Relaxed structures: MgCd7O8

The amount of Cu in MgCd7O8 was varied, by putting it in place of one Cd atom (site 1 of 3) in cells of 32 and 16 atoms. In each cell the atoms and the lattice relaxed.

Cu substituting for Cd (site 1 of 3) in MgCd7O8 (P3m1), 7.14% Cu, spin-polarized, relaxed in r2SCAN:
{"group": "P3m1", "cell": {"a": 7.14, "c": 11.102}, "sites": [["Cd", "1b", "1/3", "2/3", 0.7546], ["Cd", "3d", 0.3258, 0.1629, 0.2536], ["Cd", "3d", 0.329, 0.1645, 0.752], ["Cd", "3d", 0.5006, 0.0011, 0.4973], ["Cd", "3d", 0.5014, 0.0027, 0.0121], ["Cu", "1b", "1/3", "2/3", 0.2492], ["Mg", "1a", 0, 0, 0.5024], ["Mg", "1a", 0, 0, 0.9992], ["O", "1a", 0, 0, 0.3266], ["O", "1a", 0, 0, 0.8221], ["O", "1b", "1/3", "2/3", 0.08], ["O", "1b", "1/3", "2/3", 0.5576], ["O", "3d", 0.0206, 0.5103, 0.2964], ["O", "3d", 0.3054, 0.1527, 0.0541], ["O", "3d", 0.3111, 0.1555, 0.5513], ["O", "3d", 0.5009, 0.0018, 0.8129]]}

Cu substituting for Cd (site 1 of 3) in MgCd7O8 (P3m1), 7.14% Cu, spin-polarized, relaxed in PBEsol:
{"group": "P3m1", "cell": {"a": 7.084, "c": 11.179}, "sites": [["Cd", "1b", "1/3", "2/3", 0.7546], ["Cd", "3d", 0.3275, 0.1637, 0.2523], ["Cd", "3d", 0.3284, 0.1642, 0.75], ["Cd", "3d", 0.5004, 0.0008, 0.4974], ["Cd", "3d", 0.5005, 0.001, 0.0095], ["Cu", "1b", "1/3", "2/3", 0.252], ["Mg", "1a", 0, 0, 0.5009], ["Mg", "1a", 0, 0, 0.9995], ["O", "1a", 0, 0, 0.3254], ["O", "1a", 0, 0, 0.823], ["O", "1b", "1/3", "2/3", 0.0794], ["O", "1b", "1/3", "2/3", 0.5598], ["O", "3d", 0.0239, 0.512, 0.2987], ["O", "3d", 0.3076, 0.1538, 0.0559], ["O", "3d", 0.3119, 0.156, 0.5519], ["O", "3d", 0.5015, 0.0029, 0.8129]]}

Cu substituting for Cd (site 1 of 3) in MgCd7O8 (P3m1), 14.3% Cu, spin-polarized, relaxed in r2SCAN:
{"group": "P3m1", "cell": {"a": 7.113, "c": 5.474}, "sites": [["Cd", "3d", 0.0019, 0.5009, 0.9901], ["Cd", "3d", 0.3302, 0.1651, 0.4912], ["Cu", "1b", "1/3", "2/3", 0.4987], ["Mg", "1a", 0, 0, 0.9983], ["O", "1a", 0, 0, 0.3549], ["O", "1b", "1/3", "2/3", 0.8408], ["O", "3d", 0.0221, 0.511, 0.3962], ["O", "3d", 0.3095, 0.1547, 0.8981]]}

Cu substituting for Cd (site 1 of 3) in MgCd7O8 (P3m1), 14.3% Cu, spin-polarized, relaxed in PBEsol:
{"group": "P3m1", "cell": {"a": 7.007, "c": 5.595}, "sites": [["Cd", "3d", 0.0039, 0.502, 0.9963], ["Cd", "3d", 0.3306, 0.1653, 0.4979], ["Cu", "1b", "1/3", "2/3", 0.4974], ["Mg", "1a", 0, 0, 0.9999], ["O", "1a", 0, 0, 0.3508], ["O", "1b", "1/3", "2/3", 0.8422], ["O", "3d", 0.0261, 0.513, 0.391], ["O", "3d", 0.3112, 0.1556, 0.8912]]}
